Relaxed crystal structures

La2GaSi (P21/m), relaxed in r2SCAN:
{"group": "P2_1/m", "cell": {"a": 6.198, "b": 4.115, "c": 8.932, "beta": 108.77}, "sites": [["La", "2e", 0.2114, 0.25, 0.4285], ["La", "2e", 0.7181, 0.25, 0.93], ["Ga", "2e", 0.6493, 0.25, 0.2814], ["Si", "2e", 0.1512, 0.25, 0.7839]]}

YFe2Ge2 (I4/mmm), relaxed in revTPSS:
{"group": "I4/mmm", "cell": {"a": 3.909, "c": 10.281}, "sites": [["Y", "2a", 0, 0, 0], ["Fe", "4d", 0, 0.5, 0.25], ["Ge", "4e", 0, 0, 0.3767]]}

ZrTiAs2 (P-3m1), relaxed in r2SCAN:
{"group": "P-3m1", "cell": {"a": 3.756, "c": 6.313}, "sites": [["Zr", "1a", 0, 0, 0], ["Ti", "1b", 0, 0, 0.5], ["As", "2d", "1/3", "2/3", 0.2665]]}

ZrCrAs2 (P63mc), relaxed in r2SCAN:
{"group": "P6_3mc", "cell": {"a": 3.775, "c": 12.047}, "sites": [["Zr", "2b", "1/3", "2/3", 0], ["Cr", "2b", "1/3", "2/3", 0.262], ["As", "2a", 0, 0, 0.3653], ["As", "2b", "1/3", "2/3", 0.642]]}
